Relaxed crystal structures

SnTe2 (P-3m1), relaxed in r2SCAN+rVV10:
{"group": "P-3m1", "cell": {"a": 4.271, "c": 5.844}, "sites": [["Sn", "1a", 0, 0, 0], ["Te", "2d", "1/3", "2/3", 0.2975]]}

NbTe2 (C2/m), no spin, relaxed in r2SCAN+rVV10:
{"group": "C2/m", "cell": {"a": 14.747, "b": 3.677, "c": 9.447, "beta": 110.58}, "sites": [["Nb", "2a", 0, 0, 0], ["Nb", "4i", 0.362, 0, 0.7107], ["Te", "4i", 0.0041, 0, 0.3067], ["Te", "4i", 0.2956, 0, 0.381], ["Te", "4i", 0.3516, 0, 0.9874]]}
